Relaxed crystal structures

Sc7Pd40Sn8Si (I4/mmm), relaxed in r2SCAN:
{"group": "I4/mmm", "cell": {"a": 11.409, "c": 14.636}, "sites": [["Si", "2a", 0, 0, 0], ["Sc", "2b", 0, 0, 0.5], ["Sc", "4c", 0, 0.5, 0], ["Sc", "8h", 0.2541, 0.2541, 0], ["Pd", "8i", 0.2629, 0, 0], ["Pd", "8j", 0.249, 0.5, 0], ["Pd", "16m", 0.1215, 0.1215, 0.1187], ["Pd", "16m", 0.3762, 0.3762, 0.1327], ["Pd", "32o", 0.1274, 0.3758, 0.1357], ["Sn", "16n", 0, 0.2431, 0.2451]]}

Sc7Pd40BeSn8 (I4/mmm), relaxed in r2SCAN:
{"group": "I4/mmm", "cell": {"a": 11.381, "c": 14.678}, "sites": [["Be", "2a", 0, 0, 0], ["Sc", "2b", 0, 0, 0.5], ["Sc", "4c", 0, 0.5, 0], ["Sc", "8h", 0.2517, 0.2517, 0], ["Pd", "8i", 0.2588, 0, 0], ["Pd", "8j", 0.2487, 0.5, 0], ["Pd", "16m", 0.1212, 0.1212, 0.1209], ["Pd", "16m", 0.3759, 0.3759, 0.132], ["Pd", "32o", 0.1271, 0.3755, 0.1354], ["Sn", "16n", 0, 0.2432, 0.2458]]}

Sc7VPd40Sn8 (I4/mmm), relaxed in r2SCAN:
{"group": "I4/mmm", "cell": {"a": 11.35, "c": 14.798}, "sites": [["V", "2a", 0, 0, 0], ["Sc", "2b", 0, 0, 0.5], ["Sc", "4c", 0, 0.5, 0], ["Sc", "8h", 0.2503, 0.2503, 0], ["Pd", "8i", 0.2484, 0, 0], ["Pd", "8j", 0.2499, 0.5, 0], ["Pd", "16m", 0.1225, 0.1225, 0.1289], ["Pd", "16m", 0.3751, 0.3751, 0.1322], ["Pd", "32o", 0.1253, 0.3747, 0.1324], ["Sn", "16n", 0, 0.2488, 0.2493]]}

Sc7Pd40AlSn8 (I4/mmm), relaxed in r2SCAN:
{"group": "I4/mmm", "cell": {"a": 11.37, "c": 14.757}, "sites": [["Al", "2a", 0, 0, 0], ["Sc", "2b", 0, 0, 0.5], ["Sc", "4c", 0, 0.5, 0], ["Sc", "8h", 0.2509, 0.2509, 0], ["Pd", "8i", 0.2527, 0, 0], ["Pd", "8j", 0.2494, 0.5, 0], ["Pd", "16m", 0.1228, 0.1228, 0.1268], ["Pd", "16m", 0.3754, 0.3754, 0.1321], ["Pd", "32o", 0.1259, 0.375, 0.1333], ["Sn", "16n", 0, 0.2471, 0.2482]]}

Sc7Pd39BeSn8Si (Imm2), relaxed in r2SCAN:
{"group": "Imm2", "cell": {"a": 11.455, "b": 14.517, "c": 11.407}, "sites": [["Si", "2a", 0, 0, -0.0165], ["Be", "2a", 0, 0, 0.2525], ["Sc", "2b", 0, 0.5, -0.0002], ["Sc", "2a", 0, 0, 0.5057], ["Sc", "2b", 0, 0.5, 0.4979], ["Sc", "4c", 0.2621, 0, 0.2542], ["Sc", "4c", 0.2549, 0, 0.7467], ["Pd", "2a", 0, 0, 0.7422], ["Pd", "4c", 0.2664, 0, -0.0051], ["Pd", "2b", 0, 0.5, 0.7495], ["Pd", "2b", 0, 0.5, 0.251], ["Pd", "4c", 0.2516, 0, 0.5012], ["Pd", "8e", 0.1187, 0.1071, 0.1235], ["Pd", "8e", 0.1228, 0.1219, 0.8794], ["Pd", "8e", 0.3757, 0.134, 0.3763], ["Pd", "8e", 0.3767, 0.1332, 0.624], ["Pd", "8e", 0.1235, 0.1257, 0.3714], ["Pd", "8e", 0.1272, 0.1347, 0.6233], ["Pd", "8e", 0.3758, 0.1356, 0.1262], ["Pd", "8e", 0.377, 0.1385, 0.8712], ["Sn", "8e", 0.2444, 0.2459, 0.0011], ["Sn", "4d", 0, 0.2415, 0.2395], ["Sn", "4d", 0, 0.2453, 0.7551]]}

Sc7Pd40Sn8Si (I4/mmm), no spin, relaxed in r2SCAN:
{"group": "I4/mmm", "cell": {"a": 11.418, "c": 14.612}, "sites": [["Sc", "2a", 0, 0, 0], ["Sc", "4c", 0, 0.5, 0], ["Sc", "8h", 0.2457, 0.2457, 0], ["Pd", "8i", 0.251, 0, 0], ["Pd", "8j", 0.2363, 0.5, 0], ["Pd", "16m", 0.1214, 0.1214, 0.3819], ["Pd", "16m", 0.1237, 0.1237, 0.1328], ["Pd", "32o", 0.1242, 0.3724, 0.1359], ["Sn", "16n", 0, 0.2428, 0.2551], ["Si", "2b", 0, 0, 0.5]]}

Sc7Pd39BeSn8Si (Imm2), relaxed in PBEsol:
{"group": "Imm2", "cell": {"a": 11.348, "b": 14.477, "c": 11.303}, "sites": [["Si", "2a", 0, 0, -0.017], ["Be", "2a", 0, 0, 0.2524], ["Sc", "2b", 0, 0.5, -0.0003], ["Sc", "2a", 0, 0, 0.5053], ["Sc", "2b", 0, 0.5, 0.498], ["Sc", "4c", 0.2618, 0, 0.2541], ["Sc", "4c", 0.2544, 0, 0.7471], ["Pd", "2a", 0, 0, 0.7429], ["Pd", "4c", 0.2655, 0, -0.0052], ["Pd", "2b", 0, 0.5, 0.7493], ["Pd", "2b", 0, 0.5, 0.2515], ["Pd", "4c", 0.251, 0, 0.501], ["Pd", "8e", 0.1189, 0.1074, 0.1235], ["Pd", "8e", 0.123, 0.1224, 0.879], ["Pd", "8e", 0.3756, 0.1333, 0.3763], ["Pd", "8e", 0.3766, 0.1322, 0.6242], ["Pd", "8e", 0.1235, 0.1259, 0.3715], ["Pd", "8e", 0.127, 0.1343, 0.6235], ["Pd", "8e", 0.3754, 0.135, 0.126], ["Pd", "8e", 0.3768, 0.1381, 0.8714], ["Sn", "8e", 0.2443, 0.2463, 0.0015], ["Sn", "4d", 0, 0.242, 0.2393], ["Sn", "4d", 0, 0.2459, 0.7549]]}

Sc7Pd39AlSn8Si (Imm2), relaxed in r2SCAN:
{"group": "Imm2", "cell": {"a": 11.419, "b": 14.646, "c": 11.394}, "sites": [["Al", "2a", 0, 0, -0.0199], ["Si", "2a", 0, 0, 0.2493], ["Sc", "2b", 0, 0.5, -0.0001], ["Sc", "2a", 0, 0, 0.5103], ["Sc", "2b", 0, 0.5, 0.497], ["Sc", "4c", 0.2636, 0, 0.2514], ["Sc", "4c", 0.2521, 0, 0.7488], ["Pd", "2a", 0, 0, 0.7479], ["Pd", "4c", 0.258, 0, -0.0055], ["Pd", "2b", 0, 0.5, 0.7492], ["Pd", "2b", 0, 0.5, 0.2502], ["Pd", "4c", 0.2519, 0, 0.5012], ["Pd", "8e", 0.1203, 0.1143, 0.1243], ["Pd", "8e", 0.1242, 0.1286, 0.8769], ["Pd", "8e", 0.3753, 0.1335, 0.3754], ["Pd", "8e", 0.3757, 0.1326, 0.624], ["Pd", "8e", 0.1232, 0.1247, 0.3716], ["Pd", "8e", 0.1264, 0.1334, 0.6239], ["Pd", "8e", 0.3752, 0.1337, 0.1241], ["Pd", "8e", 0.376, 0.1361, 0.8723], ["Sn", "8e", 0.2473, 0.2482, 0.0004], ["Sn", "4d", 0, 0.2461, 0.2434], ["Sn", "4d", 0, 0.2481, 0.7514]]}

Sc7Pd39BeAlSn8 (Imm2), relaxed in r2SCAN:
{"group": "Imm2", "cell": {"a": 11.403, "b": 14.636, "c": 11.379}, "sites": [["Al", "2a", 0, 0, -0.0134], ["Be", "2a", 0, 0, 0.2435], ["Sc", "2b", 0, 0.5, -0.0001], ["Sc", "2a", 0, 0, 0.5051], ["Sc", "2b", 0, 0.5, 0.4979], ["Sc", "4c", 0.2594, 0, 0.2522], ["Sc", "4c", 0.2519, 0, 0.749], ["Pd", "2a", 0, 0, 0.7479], ["Pd", "4c", 0.2581, 0, -0.0047], ["Pd", "2b", 0, 0.5, 0.7494], ["Pd", "2b", 0, 0.5, 0.2507], ["Pd", "4c", 0.2515, 0, 0.5012], ["Pd", "8e", 0.12, 0.1143, 0.125], ["Pd", "8e", 0.1238, 0.1281, 0.8775], ["Pd", "8e", 0.3752, 0.1334, 0.3757], ["Pd", "8e", 0.376, 0.1328, 0.6246], ["Pd", "8e", 0.123, 0.1252, 0.3716], ["Pd", "8e", 0.1261, 0.1334, 0.6238], ["Pd", "8e", 0.3749, 0.1338, 0.125], ["Pd", "8e", 0.3762, 0.1362, 0.8724], ["Sn", "8e", 0.2471, 0.2481, 0.0007], ["Sn", "4d", 0, 0.2445, 0.2434], ["Sn", "4d", 0, 0.2479, 0.7518]]}

Sc7Pd39Sn8SiB (Imm2), relaxed in r2SCAN:
{"group": "Imm2", "cell": {"a": 11.379, "b": 14.706, "c": 11.386}, "sites": [["Si", "2a", 0, 0, -0.0493], ["B", "2a", 0, 0, 0.1457], ["Sc", "2b", 0, 0.5, -0.0017], ["Sc", "2a", 0, 0, 0.4898], ["Sc", "2b", 0, 0.5, 0.498], ["Sc", "4c", 0.2571, 0, 0.2579], ["Sc", "4c", 0.2535, 0, 0.7473], ["Pd", "2a", 0, 0, 0.7383], ["Pd", "4c", 0.261, 0, -0.0045], ["Pd", "2b", 0, 0.5, 0.7501], ["Pd", "2b", 0, 0.5, 0.2511], ["Pd", "4c", 0.249, 0, 0.4984], ["Pd", "8e", 0.1192, 0.1106, 0.1271], ["Pd", "8e", 0.1238, 0.1266, 0.8766], ["Pd", "8e", 0.3757, 0.1343, 0.3761], ["Pd", "8e", 0.3758, 0.1312, 0.6238], ["Pd", "8e", 0.1254, 0.1345, 0.3737], ["Pd", "8e", 0.1252, 0.133, 0.6212], ["Pd", "8e", 0.3741, 0.1329, 0.1262], ["Pd", "8e", 0.376, 0.1366, 0.8726], ["Sn", "8e", 0.2451, 0.2467, 0.0032], ["Sn", "4d", 0, 0.2459, 0.2399], ["Sn", "4d", 0, 0.2477, 0.7506]]}
